Relaxed structures: P63/mcm Ta5N6(10-10) on P4/nmm Ba2OTe(001)

1 cell of Ta5N6(10-10) on 2 of Ba2OTe(001), with [1-210] along [100]; the film is strained by −2.6% and −3.1% in the plane and +2.3% along its normal. The learned potential PET-MAD placed the film on the substrate, for up to three pairs of terminations. DFT then relaxed up to 6 Å on each side of the interface, with the rest of the substrate held and the rest of the film rigid, and the same atoms of each slab alone.

The interface (16 Ba, 36 N, 8 O, 30 Ta and 8 Te atoms), relaxed in r2SCAN+rVV10:
98
Lattice="5.0417 0 0 0 10.0835 0 0 0 44.8" pbc="T T F"
Ba 0.003 2.524 6.861
Ba 0.003 7.565 6.861
Te 2.523 0.003 7.183
Te 2.523 5.045 7.183
O 0.005 2.526 9.241
O 0.005 7.567 9.241
Ba 5.036 0 10.147
Ba 2.514 2.521 10.143
Ba 5.036 5.042 10.147
Ba 2.514 7.563 10.143
O 2.521 0 11.024
O 2.521 5.042 11.024
Te 0 2.521 13.108
Te 0 7.563 13.108
Ba 2.521 0 13.463
Ba 2.521 5.042 13.463
Ba 0 2.521 16.777
Ba 0 7.563 16.777
Te 2.521 0 17.131
Te 2.521 5.042 17.131
O 0 2.521 19.216
O 0 7.563 19.216
Ba 0.006 -0.001 20.083
Ba 2.508 2.52 20.089
Ba 0.006 5.041 20.083
Ba 2.539 7.561 20.09
O 2.529 5.04 20.913
O 2.529 10.082 20.913
Te 0.271 2.519 23.246
Te 4.797 7.561 23.244
Ba 2.532 5.04 23.423
Ba 2.532 10.081 23.423
N 3.254 1.258 25.814
N 3.253 3.779 25.814
N 1.82 6.3 25.814
N 1.82 8.821 25.814
Ta 1.668 2.519 25.856
Ta 3.406 7.56 25.856
Ta 2.537 5.039 27.12
Ta 2.537 10.081 27.119
Ta 4.207 2.519 27.242
Ta 0.868 7.56 27.242
N 0.84 1.202 27.307
N 0.84 3.835 27.307
N 4.234 6.244 27.306
N 4.234 8.876 27.306
N 3.379 1.216 28.785
N 3.379 3.821 28.785
Ta 0.016 5.041 28.768
N 1.696 6.258 28.785
N 1.695 8.863 28.785
Ta 0.016 10.081 28.767
Ta 1.7 2.518 28.866
Ta 3.375 7.56 28.866
N 0.821 1.199 30.337
Ta 4.155 2.519 30.326
N 0.822 3.839 30.335
N 4.254 6.241 30.338
Ta 0.92 7.56 30.326
N 4.253 8.88 30.336
Ta 1.699 2.521 31.805
Ta 0.018 5.036 31.844
Ta 3.376 7.561 31.806
Ta 0.016 10.079 31.841
N 3.371 1.21 31.872
N 3.366 3.83 31.863
N 1.705 6.253 31.871
N 1.706 8.869 31.864
N 0.845 1.211 33.359
Ta 4.22 2.521 33.416
N 0.845 3.828 33.364
Ta 2.538 5.039 33.396
N 4.232 6.251 33.356
Ta 0.855 7.562 33.415
N 4.23 8.871 33.36
Ta 2.533 10.08 33.399
N 3.352 1.216 34.887
Ta 1.642 2.52 34.876
N 3.355 3.823 34.89
N 1.726 6.258 34.888
Ta 3.435 7.56 34.872
N 1.72 8.864 34.89
N 0.842 1.199 36.449
Ta 4.254 2.519 36.408
N 0.839 3.841 36.443
N 4.236 6.241 36.447
Ta 0.821 7.562 36.405
N 4.236 8.88 36.445
Ta 2.542 5.035 36.451
Ta 2.541 10.081 36.45
Ta 1.875 2.522 37.868
Ta 0.02 5.038 37.9
Ta 3.204 7.561 37.864
Ta 0.018 10.082 37.894
N 3.412 1.184 37.969
N 3.414 3.855 37.97
N 1.668 6.226 37.962
N 1.665 8.896 37.967

The strained slab of P63/mcm Ta5N6(10-10) alone (36 N and 30 Ta atoms), relaxed in r2SCAN+rVV10:
66
Lattice="5.0417 0 0 0 10.0835 0 0 0 25.6" pbc="T T F"
N 3.319 1.241 6.745
N 3.319 3.799 6.745
N 1.762 6.282 6.744
N 1.762 8.841 6.743
Ta 1.814 2.52 6.797
Ta 3.269 7.562 6.795
Ta 2.541 5.043 8.026
Ta 2.541 10.081 8.026
N 0.864 1.202 8.22
Ta 4.254 2.52 8.151
N 0.865 3.839 8.222
N 4.218 6.244 8.213
Ta 0.827 7.562 8.15
N 4.219 8.88 8.212
N 3.394 1.221 9.695
N 3.393 3.818 9.695
Ta 0.018 5.045 9.669
N 1.691 6.263 9.694
N 1.691 8.86 9.695
Ta 0.019 10.079 9.668
Ta 1.729 2.52 9.766
Ta 3.357 7.562 9.765
N 0.835 1.198 11.236
Ta 4.169 2.52 11.231
N 0.836 3.843 11.235
N 4.247 6.24 11.24
Ta 0.913 7.562 11.23
N 4.245 8.884 11.238
Ta 1.703 2.522 12.709
Ta 0.022 5.037 12.748
Ta 3.38 7.563 12.71
Ta 0.02 10.08 12.745
N 3.375 1.211 12.776
N 3.37 3.831 12.767
N 1.709 6.254 12.775
N 1.71 8.87 12.768
N 0.849 1.212 14.263
Ta 4.223 2.522 14.32
N 0.849 3.829 14.268
Ta 2.542 5.04 14.3
N 4.236 6.252 14.26
Ta 0.859 7.564 14.319
N 4.234 8.872 14.264
Ta 2.538 10.081 14.303
N 3.356 1.217 15.791
Ta 1.646 2.521 15.78
N 3.359 3.824 15.794
N 1.73 6.259 15.792
Ta 3.439 7.562 15.776
N 1.724 8.865 15.794
Ta 4.258 2.521 17.312
N 0.843 3.843 17.347
Ta 0.825 7.563 17.309
N 4.24 8.882 17.349
Ta 2.545 -0.001 17.354
N 0.846 1.2 17.353
Ta 2.546 5.036 17.355
N 4.24 6.243 17.351
Ta 0.022 0 18.798
Ta 1.879 2.523 18.772
Ta 0.024 5.04 18.804
Ta 3.208 7.562 18.768
N 3.416 1.185 18.873
N 3.418 3.857 18.874
N 1.672 6.227 18.866
N 1.669 8.897 18.871

The interface (16 Ba, 36 N, 8 O, 30 Ta and 8 Te atoms), relaxed in r2SCAN+rVV10:
98
Lattice="5.0417 0 0 0 10.0835 0 0 0 46.08" pbc="T T F"
Ba 0.003 2.524 6.854
Ba 0.003 7.565 6.854
Te 2.523 0.003 7.176
Te 2.523 5.045 7.176
O 0.005 2.526 9.234
O 0.005 7.567 9.234
Ba 5.036 0 10.14
Ba 2.514 2.521 10.136
Ba 5.036 5.042 10.14
Ba 2.514 7.563 10.136
O 2.521 0 11.017
O 2.521 5.042 11.017
Te 0 2.521 13.102
Te 0 7.563 13.102
Ba 2.521 0 13.456
Ba 2.521 5.042 13.456
Ba 0 2.521 16.77
Ba 0 7.563 16.77
Te 2.521 0 17.124
Te 2.521 5.042 17.124
O 0 2.521 19.209
O 0 7.563 19.209
Ba 2.526 2.543 20.098
Ba 0.016 5.079 20.136
Ba 2.532 7.564 20.093
Ba 0.016 10.063 20.069
O 2.538 0.058 21.002
O 2.54 5.012 21.068
Te 0.022 7.658 22.795
Te 5.032 2.441 23.062
Ba 2.59 9.914 23.419
Ba 2.572 5.249 23.564
Ta 0.512 2.329 25.767
N 2.077 3.542 25.777
N 0.442 6.261 25.783
Ta 1.254 5.023 26.925
Ta 4.564 7.371 27.108
N 2.902 8.658 27.088
N 4.621 1.003 27.165
Ta 2.955 2.314 27.197
N 4.715 3.606 27.187
Ta 1.341 9.935 27.161
N 2.973 6.016 27.332
N 0.428 6.073 28.633
Ta 3.852 9.823 28.628
N 2.14 0.971 28.701
N 2.142 3.602 28.692
Ta 3.825 4.754 28.686
N 0.503 8.643 28.656
Ta 0.476 2.295 28.77
Ta 2.119 7.359 28.772
N 4.63 0.966 30.232
Ta 2.932 2.283 30.242
N 3.022 6.013 30.224
Ta 4.723 7.338 30.222
N 3.017 8.661 30.229
N 4.659 3.604 30.253
Ta 0.469 2.29 31.701
Ta 3.83 4.805 31.74
Ta 2.146 7.33 31.702
Ta 3.828 9.848 31.737
N 2.142 0.979 31.768
N 2.137 3.599 31.759
N 0.475 6.022 31.767
N 0.476 8.638 31.76
N 4.662 0.981 33.253
Ta 2.99 2.29 33.319
N 4.658 3.597 33.261
Ta 1.308 4.806 33.279
N 2.997 6.019 33.253
Ta 4.666 7.33 33.319
N 2.997 8.641 33.26
Ta 1.306 9.848 33.282
N 2.113 0.967 34.805
Ta 0.423 2.291 34.805
N 2.118 3.617 34.801
N 0.489 6.017 34.785
Ta 2.197 7.33 34.773
N 0.458 8.64 34.762
Ta 4.653 7.358 36.232
Ta 3.028 2.303 36.258
N 3.017 6.015 36.317
N 2.998 8.634 36.323
Ta 1.322 9.768 36.323
N 4.679 3.582 36.41
Ta 1.273 4.828 36.377
N 4.716 0.998 36.453
N 2.178 0.95 37.724
Ta 3.764 4.881 37.786
Ta 2.163 7.366 37.814
Ta 0.643 2.282 37.885
N 2.205 3.639 37.88
N 0.533 6.023 37.911
N 0.421 8.667 37.884
Ta 3.858 0.026 38.238
Ta 4.602 7.323 39.172
N 4.681 1.358 39.267
N 3.106 8.54 39.292

The strained slab of P63/mcm Ta5N6(10-10) alone (36 N and 30 Ta atoms), relaxed in r2SCAN+rVV10:
66
Lattice="5.0417 0 0 0 10.0835 0 0 0 26.88" pbc="T T F"
N 2.05 3.539 6.647
N 0.46 6.408 6.683
Ta 0.55 2.313 6.78
Ta 1.29 5.099 7.718
Ta 4.553 7.389 8.049
N 4.624 1.014 8.118
Ta 2.959 2.347 8.113
N 4.74 3.643 8.106
N 2.902 8.67 8.053
Ta 1.364 9.928 8.12
N 2.97 6.04 8.272
N 0.44 6.086 9.517
N 2.15 1.007 9.618
N 2.154 3.629 9.612
Ta 3.841 4.761 9.599
N 0.515 8.658 9.606
Ta 3.872 9.838 9.576
Ta 0.489 2.326 9.693
Ta 2.124 7.371 9.713
N 4.642 0.993 11.162
Ta 2.945 2.308 11.167
N 4.676 3.629 11.181
N 3.036 6.02 11.154
Ta 4.733 7.348 11.157
N 3.026 8.671 11.166
Ta 0.482 2.306 12.632
Ta 2.159 7.346 12.633
N 2.154 0.995 12.699
N 2.15 3.615 12.69
Ta 3.843 4.821 12.671
N 0.488 6.038 12.698
N 0.489 8.654 12.691
Ta 3.841 9.864 12.668
N 4.674 0.997 14.184
N 4.671 3.612 14.192
Ta 1.321 4.822 14.21
N 3.01 6.034 14.184
N 3.01 8.657 14.191
Ta 1.319 9.864 14.213
Ta 3.003 2.306 14.25
Ta 4.679 7.346 14.25
N 2.126 0.983 15.736
Ta 0.436 2.307 15.735
N 2.131 3.633 15.732
N 0.502 6.033 15.715
Ta 2.21 7.346 15.704
N 0.471 8.656 15.693
Ta 3.041 2.319 17.189
N 3.029 6.031 17.248
Ta 4.666 7.374 17.163
N 4.692 3.598 17.34
Ta 1.286 4.844 17.308
N 3.011 8.65 17.254
Ta 1.335 9.784 17.254
N 4.729 1.014 17.384
N 2.191 0.966 18.654
Ta 3.777 4.897 18.717
Ta 2.176 7.382 18.745
Ta 0.656 2.298 18.816
N 2.218 3.655 18.811
N 0.546 6.038 18.841
N 0.434 8.683 18.815
Ta 3.87 0.042 19.169
Ta 4.615 7.339 20.103
N 4.694 1.374 20.197
N 3.118 8.556 20.223

The interface (16 Ba, 36 N, 8 O, 30 Ta and 8 Te atoms), relaxed in r2SCAN+rVV10:
98
Lattice="5.0417 0 0 0 10.0835 0 0 0 44.8" pbc="T T F"
Ba 0.003 2.524 6.845
Ba 0.003 7.565 6.845
Te 2.523 0.003 7.166
Te 2.523 5.045 7.166
O 0.005 2.526 9.225
O 0.005 7.567 9.225
Ba 5.036 0 10.13
Ba 2.514 2.521 10.126
Ba 5.036 5.042 10.13
Ba 2.514 7.563 10.126
O 2.521 0 11.007
O 2.521 5.042 11.007
Te 0 2.521 13.092
Te 0 7.563 13.092
Ba 2.521 0 13.446
Ba 2.521 5.042 13.446
Ba 0 2.521 16.76
Ba 0 7.563 16.76
Te 2.521 0 17.114
Te 2.521 5.042 17.114
O 0 2.521 19.199
O 0 7.563 19.199
Ba 2.543 2.496 20.062
Ba 5.02 5.029 20.058
Ba 2.507 7.538 20.061
Ba 0.041 10.071 20.057
O 2.478 5.032 20.853
O 2.593 10.074 20.853
Te 4.782 2.558 23.428
Ba 2.444 4.84 23.376
Te 0.308 7.599 23.429
Ba 2.645 9.882 23.375
N 1.65 0.656 25.754
N 3.444 5.698 25.754
Ta 3.329 1.96 25.934
N 1.736 3.319 25.92
Ta 5.032 4.418 25.864
Ta 1.765 7.002 25.934
N 3.357 8.361 25.92
Ta 0.061 9.46 25.865
Ta 2.547 4.577 27.328
Ta 2.548 9.619 27.328
N 4.278 0.662 27.39
Ta 0.854 1.975 27.415
N 4.236 3.3 27.406
N 0.816 5.704 27.39
Ta 4.24 7.017 27.414
N 0.858 8.341 27.406
N 1.725 0.68 28.928
Ta 3.459 1.99 28.93
N 1.751 3.303 28.903
N 3.37 5.722 28.928
Ta 1.635 7.032 28.929
N 3.344 8.344 28.902
Ta 0.867 1.989 30.407
Ta 2.545 4.508 30.373
Ta 4.227 7.032 30.407
Ta 2.55 9.55 30.372
N 4.232 0.675 30.464
N 4.231 3.306 30.463
N 0.863 5.717 30.465
N 0.863 8.348 30.462
N 1.716 0.68 31.94
N 1.716 3.302 31.946
N 3.38 5.725 31.94
N 3.377 8.341 31.947
Ta 3.385 1.991 32.006
Ta 0.025 4.509 31.969
Ta 1.709 7.034 32.006
Ta 0.027 9.55 31.966
N 4.245 0.668 33.482
Ta 0.907 1.99 33.478
N 4.241 3.311 33.486
N 0.85 5.71 33.481
Ta 4.188 7.033 33.481
N 0.852 8.355 33.486
Ta 3.357 1.988 34.939
Ta 1.736 7.029 34.942
N 1.693 0.685 35.019
N 1.691 3.293 35.021
Ta 0.026 4.516 35.017
N 3.401 5.727 35.019
N 3.403 8.335 35.023
Ta 0.029 9.555 35.02
N 4.228 0.689 36.57
Ta 0.851 1.991 36.559
N 4.227 3.288 36.566
N 0.868 5.731 36.573
Ta 4.243 7.03 36.561
N 0.865 8.329 36.572
Ta 2.548 4.513 36.695
Ta 2.545 9.55 36.696
Ta 3.256 1.989 37.946
N 1.791 0.709 37.985
N 1.788 3.269 37.982
N 3.304 5.751 37.988
Ta 1.833 7.03 37.953
N 3.302 8.31 37.987

The strained slab of P63/mcm Ta5N6(10-10) alone (36 N and 30 Ta atoms), relaxed in r2SCAN+rVV10:
66
Lattice="5.0417 0 0 0 10.0835 0 0 0 25.6" pbc="T T F"
N 1.681 0.639 6.702
N 1.681 3.303 6.7
N 3.423 5.681 6.701
N 3.423 8.345 6.7
Ta 0.031 4.492 6.765
Ta 0.031 9.534 6.766
Ta 3.235 1.972 6.853
Ta 1.869 7.013 6.853
Ta 2.552 4.492 8.207
Ta 2.552 9.533 8.207
N 4.264 0.646 8.293
Ta 0.835 1.971 8.3
N 4.263 3.295 8.293
N 0.84 5.688 8.293
Ta 4.269 7.013 8.299
N 0.841 8.337 8.292
N 1.73 0.658 9.799
Ta 3.453 1.971 9.824
N 1.728 3.283 9.798
N 3.374 5.7 9.799
Ta 1.651 7.013 9.824
N 3.376 8.324 9.797
Ta 0.871 1.971 11.291
Ta 2.55 4.49 11.255
Ta 4.233 7.013 11.291
Ta 2.554 9.531 11.254
N 4.236 0.657 11.352
N 4.235 3.285 11.352
N 0.868 5.699 11.354
N 0.869 8.327 11.351
N 1.721 0.659 12.825
N 1.72 3.282 12.832
N 3.385 5.705 12.825
N 3.381 8.321 12.833
Ta 3.389 1.971 12.891
Ta 0.029 4.489 12.854
Ta 1.714 7.014 12.892
Ta 0.032 9.53 12.851
N 4.25 0.647 14.368
Ta 0.912 1.97 14.364
N 4.246 3.291 14.371
N 0.855 5.69 14.366
Ta 4.193 7.013 14.366
N 0.857 8.334 14.372
Ta 3.362 1.968 15.825
Ta 1.741 7.009 15.827
N 1.698 0.665 15.905
N 1.695 3.273 15.907
Ta 0.031 4.496 15.903
N 3.406 5.706 15.905
N 3.407 8.315 15.909
Ta 0.034 9.534 15.905
Ta 0.856 1.97 17.444
Ta 4.247 7.01 17.446
N 4.232 0.669 17.456
N 4.231 3.268 17.452
N 0.872 5.71 17.458
N 0.87 8.309 17.458
Ta 2.552 4.492 17.581
Ta 2.55 9.529 17.582
Ta 3.261 1.968 18.832
Ta 1.838 7.01 18.839
N 1.796 0.689 18.87
N 1.793 3.249 18.868
N 3.308 5.731 18.874
N 3.307 8.29 18.873
